Relaxed structures from a DFT study of these cases:
- interstitial C in Re2Al (I4/mmm)
- off-center C on Al's site in Re2Al (I4/mmm)
- off-center C on Re's site in Re2Al (I4/mmm)

They can include metastable forms and reference structures, such as a clean host or a free molecule. Learned potentials proposed many of the starting structures, and made any amorphous part.

A periodic cell (Al72CRe144), relaxed in r2SCAN:
217
Lattice="-8.9542 8.9542 -9.5645 -8.9542 -8.9542 -9.5645 -8.9542 8.9542 9.5645" pbc="T T T"
Re -16.416 1.492 -17.438
Al -16.416 1.492 -14.331
Al -13.417 1.492 -14.332
Re -11.92 -3.003 -12.725
Re -14.918 -0.006 -12.727
Re -11.926 -0.007 -12.726
Re -17.914 2.99 -12.727
Re -14.918 2.99 -12.727
Re -11.926 2.992 -12.726
Re -20.912 5.988 -12.725
Re -17.915 5.982 -12.726
Re -14.917 5.982 -12.726
Re -11.92 5.988 -12.725
Re -13.421 -1.502 -11.193
Re -16.416 1.492 -11.196
Re -13.422 1.492 -11.195
Re -19.411 4.487 -11.193
Re -16.416 4.487 -11.195
Re -13.421 4.487 -11.193
Al -11.926 -2.997 -9.572
Al -14.917 -0.007 -9.587
Al -11.922 -0.006 -9.582
Al -17.915 2.991 -9.587
Al -14.917 2.991 -9.587
Al -11.922 2.99 -9.582
Al -20.906 5.982 -9.572
Al -17.914 5.987 -9.582
Al -14.918 5.987 -9.582
Al -11.926 5.982 -9.572
Al -11.935 -5.972 -9.547
Al -8.988 -5.936 -9.487
Al -8.952 -2.989 -9.547
Al -23.88 5.974 -9.547
Al -8.952 5.974 -9.547
Al -23.844 8.92 -9.487
Al -8.988 8.92 -9.487
Al -20.897 8.956 -9.547
Al -11.935 8.956 -9.547
Re -13.418 -1.505 -7.981
Re -16.416 1.492 -8.001
Re -13.417 1.492 -7.988
Re -10.438 1.492 -7.96
Re -19.414 4.49 -7.981
Re -16.416 4.491 -7.988
Re -13.418 4.49 -7.981
Re -16.416 7.471 -7.96
Re -10.452 -4.471 -7.915
Re -7.462 -4.465 -7.904
Re -10.441 -1.495 -7.949
Re -7.462 -1.491 -7.936
Re -7.462 1.492 -7.947
Re -10.441 4.48 -7.949
Re -7.462 4.476 -7.936
Re -7.462 7.45 -7.904
Re -22.38 7.456 -7.915
Re -19.403 7.467 -7.949
Re -13.429 7.467 -7.949
Re -10.452 7.456 -7.915
Re -22.373 10.447 -7.904
Re -19.4 10.447 -7.936
Re -16.416 10.447 -7.947
Re -13.433 10.447 -7.936
Re -10.459 10.447 -7.904
Re -14.902 -0.022 -6.453
Re -17.93 3.007 -6.453
Re -14.902 3.007 -6.453
Re -8.962 -5.961 -6.371
Re -11.946 -2.977 -6.398
Re -8.959 -2.971 -6.379
Re -11.939 0 -6.424
Re -8.958 0.004 -6.398
Re -11.939 2.985 -6.424
Re -8.958 2.98 -6.398
Re -20.886 5.962 -6.398
Re -17.909 5.969 -6.424
Re -14.923 5.969 -6.424
Re -11.946 5.962 -6.398
Re -8.959 5.956 -6.379
Re -23.87 8.946 -6.371
Re -20.879 8.949 -6.379
Re -11.953 8.949 -6.379
Re -8.962 8.946 -6.371
Re -17.904 8.951 -6.398
Re -14.928 8.951 -6.398
Al -16.416 1.492 -5.156
Al -10.462 -4.462 -4.768
Al -7.462 -4.463 -4.768
Al -13.431 -1.492 -4.798
Al -10.461 -1.478 -4.778
Al -7.462 -1.477 -4.773
Al -13.415 1.492 -4.84
Al -10.463 1.492 -4.786
Al -7.462 1.492 -4.78
Al -19.401 4.477 -4.798
Al -16.416 4.493 -4.84
Al -13.431 4.477 -4.798
Al -10.461 4.463 -4.778
Al -7.462 4.462 -4.773
Al -22.37 7.447 -4.768
Al -19.387 7.447 -4.778
Al -16.416 7.446 -4.786
Al -13.445 7.447 -4.778
Al -10.462 7.447 -4.768
Al -7.462 7.448 -4.768
Al -19.386 10.447 -4.773
Al -16.416 10.447 -4.78
Al -13.446 10.447 -4.773
Al -10.46 10.447 -4.768
C -16.416 1.492 -3.273
Re -14.935 -2.954 -3.168
Re -17.896 0.013 -3.188
Re -14.936 0.013 -3.188
Re -11.97 0.011 -3.168
Re -8.965 0.008 -3.164
Re -5.959 0.008 -3.164
Re -20.862 2.973 -3.168
Re -17.896 2.972 -3.188
Re -14.936 2.972 -3.188
Re -11.97 2.973 -3.168
Re -8.965 2.977 -3.164
Re -5.959 2.977 -3.164
Re -17.897 5.938 -3.168
Re -14.935 5.938 -3.168
Re -11.957 5.951 -3.161
Re -8.961 5.957 -3.161
Re -5.962 5.957 -3.161
Re -17.9 8.943 -3.164
Re -14.932 8.943 -3.164
Re -11.952 8.947 -3.161
Re -8.96 8.949 -3.162
Re -17.9 11.95 -3.164
Re -14.932 11.95 -3.164
Re -11.952 11.946 -3.161
Re -16.416 -1.477 -1.586
Re -13.449 -1.474 -1.593
Re -10.461 -1.478 -1.621
Re -7.462 -1.481 -1.627
Re -4.462 -1.478 -1.621
Re -19.385 1.492 -1.586
Re -13.447 1.492 -1.586
Re -10.467 1.492 -1.616
Re -7.462 1.492 -1.623
Re -4.457 1.492 -1.616
Re -19.383 4.459 -1.593
Re -16.416 4.462 -1.586
Re -13.449 4.459 -1.593
Re -10.461 4.463 -1.621
Re -7.462 4.466 -1.627
Re -4.462 4.463 -1.621
Re -19.387 7.447 -1.621
Re -16.416 7.441 -1.616
Re -13.446 7.447 -1.621
Re -10.457 7.452 -1.628
Re -7.462 7.452 -1.63
Re -19.389 10.447 -1.627
Re -16.416 10.447 -1.623
Re -13.443 10.447 -1.627
Re -10.456 10.447 -1.63
Re -19.387 13.446 -1.621
Re -13.446 13.446 -1.621
Re -16.416 13.452 -1.616
Re -16.416 1.492 -1.353
Al -8.96 0.008 -0.005
Al -5.964 0.008 -0.005
Al -11.943 2.982 0.017
Al -8.96 2.977 -0.005
Al -5.964 2.977 -0.005
Al -14.926 5.965 0.017
Al -11.952 5.957 -0.007
Al -8.96 5.952 -0.018
Al -5.964 5.952 -0.018
Al -17.901 8.949 -0.005
Al -14.931 8.949 -0.005
Al -11.956 8.948 -0.018
Al -8.961 8.948 -0.023
Al -17.901 11.945 -0.005
Al -14.931 11.945 -0.005
Al -11.956 11.945 -0.018
Al -14.89 3.018 0.078
Re -13.426 4.483 1.649
Re -10.449 4.472 1.615
Re -7.462 4.468 1.604
Re -4.475 4.472 1.615
Re -10.46 7.449 1.583
Re -7.462 7.448 1.577
Re -13.437 7.459 1.615
Re -13.44 10.447 1.604
Re -10.46 10.447 1.577
Re -13.437 13.434 1.615
Re -8.955 5.97 3.141
Re -5.969 5.97 3.141
Re -8.976 8.932 3.111
Re -11.939 8.954 3.141
Re -11.939 11.939 3.141
Re -14.916 2.993 3.193
Re -11.925 2.99 3.186
Re -8.95 2.988 3.166
Re -5.974 2.988 3.166
Re -2.999 2.99 3.186
Re -14.919 5.983 3.186
Re -11.932 5.977 3.167
Re -14.92 8.959 3.166
Re -14.92 11.935 3.166
Re -14.919 14.91 3.186
Al -7.462 7.446 4.725
Al -10.463 10.447 4.725
Al -13.416 4.492 4.796
Al -10.433 4.492 4.787
Al -7.462 4.493 4.778
Al -4.491 4.492 4.787
Al -13.416 7.476 4.787
Al -10.447 7.462 4.767
Al -13.415 10.447 4.778
Al -13.416 13.417 4.787
Re -8.943 6.001 6.397
Re -11.908 8.966 6.397
Re -10.429 7.48 7.971

A periodic cell (Al72CRe144), relaxed in r2SCAN:
217
Lattice="-8.9542 8.9542 -9.5645 -8.9542 -8.9542 -9.5645 -8.9542 8.9542 9.5645" pbc="T T T"
Al -19.398 1.492 -14.349
Al -16.419 1.492 -14.349
Al -19.4 4.476 -14.343
Al -16.417 4.476 -14.343
Re -11.925 -5.974 -12.715
Re -14.922 -2.981 -12.728
Re -11.946 -2.967 -12.748
Re -14.927 0.004 -12.731
Re -11.944 0.008 -12.743
Re -17.908 2.983 -12.722
Re -14.927 2.981 -12.731
Re -11.944 2.977 -12.743
Re -20.895 5.966 -12.728
Re -17.908 5.97 -12.719
Re -14.922 5.966 -12.728
Re -11.946 5.951 -12.748
Re -13.427 -4.462 -11.186
Re -16.413 -1.49 -11.182
Re -13.429 -1.484 -11.188
Re -16.415 1.492 -11.181
Re -13.43 1.492 -11.186
Re -19.403 4.475 -11.182
Re -16.413 4.475 -11.182
Re -13.429 4.469 -11.188
C -8.954 -7.462 -9.565
Al -11.948 -5.913 -9.565
Al -8.954 -5.596 -9.565
Al -14.917 -2.975 -9.565
Al -11.94 -2.958 -9.565
Al -8.954 -2.915 -9.565
Al -14.919 0.003 -9.565
Al -11.934 0.007 -9.565
Al -8.954 0.009 -9.565
Al -17.908 2.985 -9.565
Al -14.919 2.982 -9.565
Al -11.934 2.978 -9.565
Al -8.954 2.976 -9.565
Al -11.94 5.942 -9.565
Al -8.954 5.9 -9.565
Al -20.899 5.959 -9.565
Al -17.908 5.964 -9.565
Al -14.917 5.959 -9.565
Al -8.954 8.581 -9.565
Al -23.869 8.898 -9.565
Al -20.904 8.947 -9.565
Al -17.908 8.949 -9.565
Al -14.912 8.947 -9.565
Al -11.948 8.898 -9.565
Re -10.409 -7.462 -8
Re -7.5 -7.462 -8
Re -19.405 7.458 -7.95
Re -16.412 7.458 -7.95
Re -22.408 10.447 -7.959
Re -19.407 10.447 -7.958
Re -16.41 10.447 -7.958
Re -13.409 10.447 -7.959
Re -13.427 -4.462 -7.943
Re -10.453 -4.431 -7.921
Re -7.455 -4.431 -7.921
Re -16.413 -1.49 -7.947
Re -13.429 -1.484 -7.941
Re -10.447 -1.477 -7.93
Re -7.462 -1.477 -7.93
Re -16.415 1.492 -7.948
Re -13.43 1.492 -7.943
Re -10.446 1.492 -7.935
Re -7.463 1.492 -7.935
Re -19.403 4.475 -7.947
Re -16.413 4.475 -7.947
Re -13.429 4.469 -7.941
Re -10.447 4.462 -7.93
Re -7.462 4.462 -7.93
Re -22.39 7.447 -7.943
Re -13.427 7.447 -7.943
Re -10.453 7.416 -7.921
Re -7.455 7.416 -7.921
Re -11.925 -5.974 -6.414
Re -8.954 -5.967 -6.393
Re -14.922 -2.981 -6.401
Re -11.946 -2.967 -6.381
Re -8.954 -2.963 -6.369
Re -14.927 0.004 -6.398
Re -11.944 0.008 -6.386
Re -8.954 0.009 -6.379
Re -17.908 2.983 -6.407
Re -14.927 2.981 -6.398
Re -11.944 2.977 -6.386
Re -8.954 2.976 -6.379
Re -8.954 5.947 -6.369
Re -20.895 5.966 -6.401
Re -17.908 5.97 -6.41
Re -14.922 5.966 -6.401
Re -11.946 5.951 -6.381
Re -23.892 8.959 -6.414
Re -20.902 8.957 -6.418
Re -17.908 8.957 -6.419
Re -14.915 8.957 -6.418
Re -11.925 8.959 -6.414
Re -8.954 8.951 -6.393
Al -13.439 -1.482 -4.772
Al -10.451 -1.481 -4.765
Al -7.458 -1.481 -4.765
Al -4.469 -1.482 -4.772
Al -19.398 1.492 -4.78
Al -16.419 1.492 -4.78
Al -13.443 1.492 -4.768
Al -10.451 1.492 -4.764
Al -7.457 1.492 -4.764
Al -4.466 1.492 -4.768
Al -19.4 4.476 -4.786
Al -16.417 4.476 -4.786
Al -13.439 4.467 -4.772
Al -10.451 4.466 -4.765
Al -7.458 4.466 -4.765
Al -4.469 4.467 -4.772
Al -22.393 7.472 -4.793
Al -19.405 7.473 -4.8
Al -16.412 7.473 -4.8
Al -13.424 7.472 -4.793
Al -10.446 7.463 -4.779
Al -7.463 7.463 -4.779
Al -22.397 10.447 -4.797
Al -19.406 10.447 -4.801
Al -16.411 10.447 -4.801
Al -13.42 10.447 -4.797
Re -14.937 0.005 -3.15
Re -2.971 0.005 -3.15
Re -17.908 2.988 -3.172
Re -14.937 2.98 -3.15
Re -17.908 5.992 -3.195
Re -14.917 5.987 -3.184
Re -11.94 5.973 -3.163
Re -8.954 5.969 -3.155
Re -17.908 8.963 -3.185
Re -14.919 8.962 -3.179
Re -11.936 8.958 -3.166
Re -8.954 8.956 -3.157
Re -17.908 11.93 -3.185
Re -14.919 11.931 -3.179
Re -11.936 11.935 -3.166
Re -17.908 14.902 -3.195
Re -14.917 14.906 -3.184
Re -11.948 0.003 -3.147
Re -8.954 0.002 -3.145
Re -5.961 0.003 -3.147
Re -11.948 2.982 -3.147
Re -8.954 2.982 -3.145
Re -5.961 2.982 -3.147
Re -13.436 -1.508 -1.622
Re -10.451 -1.497 -1.614
Re -7.457 -1.497 -1.614
Re -4.472 -1.508 -1.622
Re -19.363 1.492 -1.565
Re -16.454 1.492 -1.565
Re -13.453 1.492 -1.606
Re -10.452 1.492 -1.607
Re -7.456 1.492 -1.607
Re -4.455 1.492 -1.606
Re -19.407 4.523 -1.644
Re -16.409 4.523 -1.644
Re -13.436 4.492 -1.622
Re -10.451 4.481 -1.614
Re -7.457 4.481 -1.614
Re -19.401 7.477 -1.634
Re -16.416 7.477 -1.634
Re -13.433 7.47 -1.624
Re -10.449 7.464 -1.617
Re -19.4 10.447 -1.629
Re -16.417 10.447 -1.629
Re -13.433 10.447 -1.622
Re -10.448 10.447 -1.616
Re -19.401 13.416 -1.634
Re -16.416 13.416 -1.634
Re -13.433 13.423 -1.624
Al -14.915 3.041 0
Al -11.95 2.992 0
Al -8.954 2.99 0
Al -5.958 2.992 0
Al -14.923 5.997 0
Al -11.945 5.98 0
Al -8.954 5.975 0
Al -14.929 8.961 0
Al -11.943 8.957 0
Al -8.954 8.954 0
Al -14.929 11.932 0
Al -11.943 11.936 0
Al -14.923 14.897 0
Re -13.436 4.492 1.622
Re -10.451 4.481 1.614
Re -7.457 4.481 1.614
Re -13.433 7.47 1.624
Re -10.449 7.464 1.617
Re -13.433 10.447 1.622
Re -10.448 10.447 1.616
Re -13.433 13.423 1.624
Re -11.948 2.982 3.147
Re -8.954 2.982 3.145
Re -5.961 2.982 3.147
Re -14.937 2.98 3.15
Re -14.917 5.987 3.184
Re -11.94 5.973 3.163
Re -8.954 5.969 3.155
Re -14.919 8.962 3.179
Re -11.936 8.958 3.166
Re -8.954 8.956 3.157
Re -14.919 11.931 3.179
Re -11.936 11.935 3.166
Re -14.917 14.906 3.184
Al -13.439 4.467 4.772
Al -10.451 4.466 4.765
Al -7.458 4.466 4.765
Al -4.469 4.467 4.772
Al -10.446 7.463 4.779
Al -7.463 7.463 4.779
Re -8.954 8.951 6.393
Re -10.453 7.416 7.921
Re -7.455 7.416 7.921

A periodic cell (Al71CRe144), relaxed in r2SCAN:
216
Lattice="-8.9542 8.9542 -9.5645 -8.9542 -8.9542 -9.5645 -8.9542 8.9542 9.5645" pbc="T T T"
Al -13.445 -1.488 -14.352
Al -13.445 1.488 -14.352
Al -19.396 4.464 -14.352
Al -16.421 4.464 -14.352
Al -16.398 1.511 -14.315
Re -11.947 -2.977 -12.738
Re -14.92 0 -12.712
Re -11.945 0 -12.731
Re -17.908 2.988 -12.712
Re -14.925 2.983 -12.719
Re -11.947 2.977 -12.738
Re -20.886 5.962 -12.738
Re -17.908 5.964 -12.731
Re -14.931 5.962 -12.738
Re -11.943 5.966 -12.729
Re -13.428 -1.493 -11.174
Re -16.413 1.495 -11.169
Re -13.428 1.493 -11.174
Re -19.401 4.481 -11.174
Re -16.415 4.481 -11.174
Re -13.433 4.475 -11.187
Al -11.936 -2.987 -9.564
Al -14.92 0 -9.556
Al -11.934 0 -9.562
Al -17.908 2.988 -9.556
Al -14.919 2.989 -9.557
Al -11.936 2.987 -9.564
Al -20.895 5.973 -9.564
Al -17.908 5.974 -9.562
Al -14.922 5.973 -9.564
Al -11.94 5.968 -9.585
C -8.954 8.954 -8.295
Re -10.439 -4.496 -7.961
Re -7.469 -4.496 -7.961
Re -10.439 4.496 -7.961
Re -7.469 4.496 -7.961
Re -22.405 7.469 -7.961
Re -13.412 7.469 -7.961
Re -10.413 7.495 -8.03
Re -22.405 10.439 -7.961
Re -13.412 10.439 -7.961
Re -13.428 -1.494 -7.942
Re -10.443 -1.496 -7.948
Re -7.465 -1.496 -7.948
Re -16.414 1.494 -7.94
Re -13.428 1.494 -7.942
Re -10.443 1.496 -7.948
Re -7.465 1.496 -7.948
Re -19.402 4.48 -7.942
Re -16.415 4.48 -7.942
Re -13.423 4.485 -7.947
Re -19.405 7.465 -7.948
Re -16.412 7.465 -7.948
Re -19.405 10.443 -7.948
Re -16.412 10.443 -7.948
Re -8.954 -5.999 -6.414
Re -11.93 -2.995 -6.409
Re -8.954 -3.003 -6.409
Re -14.921 0 -6.397
Re -11.934 0 -6.404
Re -8.954 0 -6.406
Re -17.908 2.987 -6.397
Re -14.919 2.989 -6.401
Re -11.93 2.995 -6.409
Re -8.954 3.003 -6.409
Re -20.904 5.978 -6.409
Re -17.908 5.974 -6.404
Re -14.913 5.978 -6.409
Re -11.916 5.993 -6.411
Re -8.954 5.999 -6.414
Re -23.908 8.954 -6.414
Re -20.912 8.954 -6.409
Re -17.908 8.954 -6.406
Re -14.905 8.954 -6.409
Re -11.909 8.954 -6.414
Re -8.954 8.954 -6.241
Al -4.49 -4.49 -4.795
Al -13.424 -1.497 -4.787
Al -10.44 -1.5 -4.791
Al -7.468 -1.5 -4.791
Al -4.484 -1.497 -4.787
Al -16.415 1.494 -4.781
Al -13.424 1.497 -4.787
Al -10.44 1.5 -4.791
Al -7.468 1.5 -4.791
Al -4.484 1.497 -4.787
Al -19.405 4.484 -4.787
Al -16.411 4.484 -4.787
Al -13.418 4.49 -4.795
Al -10.442 4.49 -4.787
Al -7.466 4.49 -4.787
Al -4.49 4.49 -4.795
Al -19.408 7.468 -4.791
Al -16.409 7.468 -4.791
Al -13.418 7.466 -4.787
Al -19.408 10.44 -4.791
Al -16.409 10.44 -4.791
Al -13.418 10.442 -4.787
Al -19.405 13.424 -4.787
Al -16.411 13.424 -4.787
Al -10.465 7.444 -4.75
Al -7.444 7.444 -4.75
Al -10.465 10.465 -4.75
Re -14.916 0 -3.163
Re -11.929 0 -3.175
Re -8.954 0 -3.171
Re -5.98 0 -3.175
Re -2.993 0 -3.163
Re -17.908 2.993 -3.163
Re -14.92 2.988 -3.165
Re -11.932 2.993 -3.173
Re -8.954 2.99 -3.166
Re -5.977 2.993 -3.173
Re -2.988 2.988 -3.165
Re -17.908 5.98 -3.175
Re -14.916 5.977 -3.173
Re -11.938 5.971 -3.155
Re -5.971 5.971 -3.155
Re -17.908 8.954 -3.171
Re -14.918 8.954 -3.166
Re -17.908 11.929 -3.175
Re -14.916 11.932 -3.173
Re -11.938 11.938 -3.155
Re -17.908 14.916 -3.163
Re -14.92 14.92 -3.165
Re -8.954 5.966 -3.147
Re -11.943 8.954 -3.147
Re -8.954 8.954 -3.127
Re -13.419 -1.496 -1.637
Re -10.445 -1.493 -1.624
Re -7.463 -1.493 -1.624
Re -4.49 -1.496 -1.637
Re -16.415 1.493 -1.641
Re -13.419 1.496 -1.637
Re -10.445 1.493 -1.624
Re -7.463 1.493 -1.624
Re -4.49 1.496 -1.637
Re -19.405 4.49 -1.637
Re -16.412 4.49 -1.637
Re -13.429 4.479 -1.623
Re -10.447 4.474 -1.609
Re -7.461 4.474 -1.609
Re -4.479 4.479 -1.623
Re -19.402 7.463 -1.624
Re -16.415 7.463 -1.624
Re -13.435 7.461 -1.609
Re -10.45 7.459 -1.605
Re -7.459 7.459 -1.605
Re -19.402 10.445 -1.624
Re -16.415 10.445 -1.624
Re -13.435 10.447 -1.609
Re -10.45 10.45 -1.605
Re -19.405 13.419 -1.637
Re -16.412 13.419 -1.637
Re -13.429 13.429 -1.623
Al -14.909 0 -0.058
Al -2.999 0 -0.058
Al -17.908 2.999 -0.058
Al -17.908 14.909 -0.058
Al -11.939 0 -0.006
Al -8.954 0 -0.004
Al -5.969 0 -0.006
Al -14.923 2.986 -0.02
Al -11.941 2.981 0.001
Al -8.954 2.98 0.003
Al -5.967 2.981 0.001
Al -2.986 2.986 -0.02
Al -17.908 5.969 -0.006
Al -14.927 5.967 0.001
Al -11.944 5.965 0.008
Al -8.954 5.966 0.008
Al -5.965 5.965 0.008
Al -17.908 8.954 -0.004
Al -14.928 8.954 0.003
Al -11.942 8.954 0.008
Al -8.954 8.954 0.011
Al -17.908 11.939 -0.006
Al -14.927 11.941 0.001
Al -11.944 11.944 0.008
Al -14.923 14.923 -0.02
Re -16.45 1.459 1.534
Re -1.459 1.459 1.534
Re -16.45 16.45 1.534
Re -13.44 4.469 1.618
Re -10.448 4.474 1.623
Re -7.46 4.474 1.623
Re -4.469 4.469 1.618
Re -13.435 7.46 1.623
Re -10.448 7.46 1.624
Re -7.46 7.46 1.624
Re -13.435 10.448 1.623
Re -10.448 10.448 1.624
Re -13.44 13.44 1.618
Re -14.947 2.962 3.153
Re -11.949 2.976 3.155
Re -8.954 2.98 3.16
Re -5.959 2.976 3.155
Re -2.962 2.962 3.153
Re -14.933 5.959 3.155
Re -11.943 5.965 3.164
Re -8.954 5.967 3.168
Re -5.965 5.965 3.164
Re -14.928 8.954 3.16
Re -11.941 8.954 3.168
Re -8.954 8.954 3.168
Re -14.933 11.949 3.155
Re -11.943 11.943 3.164
Re -14.947 14.947 3.153
Al -4.464 4.464 4.77
Al -10.448 7.461 4.784
Al -7.461 7.461 4.784
Al -10.448 10.448 4.784
Re -8.954 8.954 6.44
Re -10.447 7.461 7.923
Re -7.461 7.461 7.923
Re -10.447 10.447 7.923

A periodic cell (Al72CRe143), relaxed in r2SCAN:
216
Lattice="-8.9542 8.9542 -9.5645 -8.9542 -8.9542 -9.5645 -8.9542 8.9542 9.5645" pbc="T T T"
Re -16.421 1.492 -17.529
Al -13.435 -1.493 -14.348
Al -16.415 1.492 -14.346
Al -13.434 1.492 -14.348
Re -11.948 -2.982 -12.728
Re -14.923 -0.001 -12.73
Re -11.94 0.001 -12.731
Re -17.907 2.987 -12.728
Re -14.923 2.986 -12.73
Re -11.94 2.984 -12.731
Re -20.894 5.97 -12.73
Re -17.907 5.97 -12.73
Re -14.915 5.978 -12.726
Re -11.948 5.966 -12.728
Re -13.433 -1.489 -11.179
Re -16.415 1.492 -11.188
Re -13.432 1.492 -11.184
Re -19.401 4.478 -11.188
Re -16.414 4.48 -11.184
Re -13.433 4.474 -11.179
Re -13.429 7.464 -11.151
Al -8.993 -6.008 -9.593
Al -14.925 0.004 -9.564
Al -11.94 0.004 -9.562
Al -8.954 0.004 -9.562
Al -17.909 2.984 -9.57
Al -14.925 2.981 -9.564
Al -11.94 2.98 -9.562
Al -8.954 2.98 -9.562
Al -20.889 5.968 -9.564
Al -17.912 5.968 -9.564
Al -14.927 5.966 -9.559
Al -20.889 8.954 -9.562
Al -17.913 8.954 -9.562
Al -11.952 -2.965 -9.548
Al -8.941 -2.965 -9.548
Al -11.952 5.95 -9.548
Al -8.941 5.95 -9.548
Al -23.858 8.941 -9.548
Al -14.943 8.941 -9.548
Re -10.447 -4.482 -7.965
Re -16.42 1.492 -7.952
Re -19.401 4.473 -7.952
Re -10.447 7.467 -7.965
Re -13.426 10.447 -7.965
Re -7.467 -4.482 -7.948
Re -13.434 -1.487 -7.938
Re -10.447 -1.487 -7.939
Re -7.459 -1.487 -7.938
Re -13.434 1.492 -7.939
Re -10.447 1.492 -7.941
Re -7.459 1.492 -7.939
Re -16.419 4.474 -7.948
Re -13.434 4.472 -7.938
Re -10.447 4.472 -7.939
Re -7.459 4.472 -7.938
Re -22.381 7.459 -7.938
Re -19.401 7.459 -7.939
Re -16.421 7.459 -7.938
Re -13.426 7.467 -7.948
Re -7.467 7.467 -7.948
Re -22.38 10.447 -7.939
Re -19.401 10.447 -7.941
Re -16.421 10.447 -7.939
Re -10.447 10.447 -7.883
Re -8.946 -5.962 -6.394
Re -11.936 -2.989 -6.406
Re -8.957 -2.989 -6.406
Re -14.933 0.001 -6.395
Re -11.941 0.001 -6.397
Re -8.952 0.001 -6.397
Re -17.906 2.987 -6.393
Re -14.933 2.984 -6.395
Re -11.941 2.983 -6.397
Re -8.952 2.983 -6.397
Re -20.892 5.96 -6.395
Re -17.909 5.96 -6.395
Re -14.927 5.967 -6.404
Re -11.936 5.974 -6.406
Re -8.957 5.974 -6.406
Re -11.947 8.946 -6.394
Re -8.946 8.946 -6.394
Re -23.883 8.957 -6.406
Re -20.892 8.952 -6.397
Re -17.91 8.952 -6.397
Re -14.919 8.957 -6.406
Al -10.447 -4.476 -4.782
Al -7.456 -4.472 -4.78
Al -4.481 -4.476 -4.784
Al -13.432 -1.497 -4.784
Al -10.447 -1.495 -4.784
Al -7.461 -1.497 -4.784
Al -4.463 -1.478 -4.762
Al -16.409 1.492 -4.778
Al -13.437 1.492 -4.778
Al -10.447 1.492 -4.78
Al -7.456 1.492 -4.778
Al -4.484 1.492 -4.778
Al -19.401 4.484 -4.778
Al -16.43 4.463 -4.762
Al -13.432 4.481 -4.784
Al -10.447 4.48 -4.784
Al -7.461 4.481 -4.784
Al -4.463 4.463 -4.762
Al -19.401 7.456 -4.778
Al -16.412 7.461 -4.784
Al -13.437 7.456 -4.78
Al -10.447 7.461 -4.782
Al -7.456 7.456 -4.78
Al -19.401 10.447 -4.78
Al -16.414 10.447 -4.784
Al -13.432 10.447 -4.782
Al -10.447 10.447 -4.782
Re -14.92 -0.009 -3.163
Re -11.938 -0.001 -3.167
Re -8.955 -0.001 -3.167
Re -5.973 -0.009 -3.163
Re -14.92 2.994 -3.163
Re -11.938 2.986 -3.167
Re -8.955 2.986 -3.167
Re -5.973 2.994 -3.163
Re -17.899 5.973 -3.163
Re -14.932 5.961 -3.162
Re -11.94 5.969 -3.166
Re -8.953 5.969 -3.166
Re -5.961 5.961 -3.162
Re -17.907 8.955 -3.167
Re -14.924 8.953 -3.166
Re -11.941 8.952 -3.164
Re -8.952 8.952 -3.164
Re -17.907 11.938 -3.167
Re -14.924 11.94 -3.166
Re -11.941 11.941 -3.164
Re -17.899 14.92 -3.163
Re -14.932 14.932 -3.162
Re -2.947 0.038 -3.076
Re -17.946 2.947 -3.076
Re -2.947 2.947 -3.076
Re -13.428 -1.494 -1.614
Re -10.447 -1.493 -1.62
Re -7.465 -1.494 -1.614
Re -16.35 1.492 -1.609
Re -13.426 1.492 -1.617
Re -10.447 1.492 -1.622
Re -7.468 1.492 -1.617
Re -4.543 1.492 -1.609
Re -19.401 4.543 -1.609
Re -16.419 4.474 -1.586
Re -13.428 4.479 -1.614
Re -10.447 4.478 -1.62
Re -7.465 4.479 -1.614
Re -4.474 4.474 -1.586
Re -19.401 7.468 -1.617
Re -16.414 7.465 -1.614
Re -13.434 7.459 -1.62
Re -10.447 7.461 -1.623
Re -7.459 7.459 -1.62
Re -19.401 10.447 -1.622
Re -16.415 10.447 -1.62
Re -13.432 10.447 -1.623
Re -10.447 10.447 -1.625
Re -19.401 13.426 -1.617
Re -16.414 13.428 -1.614
Re -13.434 13.434 -1.62
Re -19.401 16.35 -1.609
Re -16.419 16.419 -1.586
Al -2.946 0.039 -0.028
Al -0.039 0.039 -0.028
Al -2.946 2.946 -0.028
Al -14.904 2.998 0.016
Al -11.935 2.985 0.002
Al -8.959 2.985 0.002
Al -5.989 2.998 0.016
Al -14.92 5.973 0.006
Al -11.935 5.971 0.001
Al -8.958 5.971 0.001
Al -5.973 5.973 0.006
Al -14.922 8.958 0.001
Al -11.939 8.955 -0.006
Al -8.955 8.955 -0.006
Al -14.922 11.935 0.001
Al -11.939 11.939 -0.006
Al -14.92 14.92 0.006
Re -13.426 4.48 1.626
Re -10.447 4.48 1.625
Re -7.467 4.48 1.626
Re -4.472 4.472 1.616
Re -13.429 7.464 1.617
Re -10.447 7.466 1.612
Re -7.464 7.464 1.617
Re -13.427 10.447 1.612
Re -10.447 10.447 1.606
Re -13.429 13.429 1.617
Re -14.928 2.982 3.158
Re -11.938 2.987 3.167
Re -8.956 2.987 3.167
Re -5.965 2.982 3.158
Re -2.993 2.993 3.171
Re -14.921 5.972 3.16
Re -11.938 5.979 3.169
Re -8.955 5.979 3.169
Re -5.972 5.972 3.16
Re -14.914 8.955 3.169
Re -11.941 8.952 3.171
Re -8.952 8.952 3.171
Re -14.914 11.938 3.169
Re -11.941 11.941 3.171
Re -14.921 14.921 3.16
Al -10.447 10.447 4.637
Al -10.447 4.483 4.787
Al -7.458 4.478 4.781
Al -4.483 4.483 4.784
Al -10.447 7.455 4.786
Al -7.476 7.476 4.803
Re -8.992 8.992 6.488
C -10.447 10.447 6.714
